Relaxed surfaces of ZrSSe2CuIn (Pnma)

Miller indices refer to the conventional cell with roughly a = 13.7 Å, b = 3.8 Å, c = 10.3 Å. A slab's termination, or an adsorbate's site, needn't be the most stable one. Unless it was free, the lattice is the bulk crystal's, which may come from another functional.

A (100) slab (4 Cu, 4 In, 4 S, 8 Se and 4 Zr atoms), relaxed in r2SCAN+rVV10:
24
Lattice="3.7908 0 0 0 10.0902 0 0 0 28.8966" pbc="T T F"
In 2.843 4.695 7.772
Se 0.948 2.47 8.921
Se 0.948 6.28 9.506
S 2.843 9.402 9.599
Zr 2.843 1.661 10.677
Cu 0.948 4.096 10.715
Zr 0.948 8.464 11.039
Cu 2.843 5.959 11.073
S 0.948 0.708 12.171
Se 2.843 3.784 12.263
Se 2.843 7.636 12.823
In 0.948 5.386 14.226
In 2.843 0.341 14.671
Se 0.948 2.591 16.074
Se 0.948 8.829 16.634
S 2.843 5.753 16.725
Cu 0.948 0.914 17.823
Zr 2.843 3.419 17.857
Zr 0.948 6.706 18.22
Cu 2.843 9.141 18.182
S 0.948 4.356 19.298
Se 2.843 1.235 19.391
Se 2.843 7.515 19.976
In 0.948 9.74 21.125
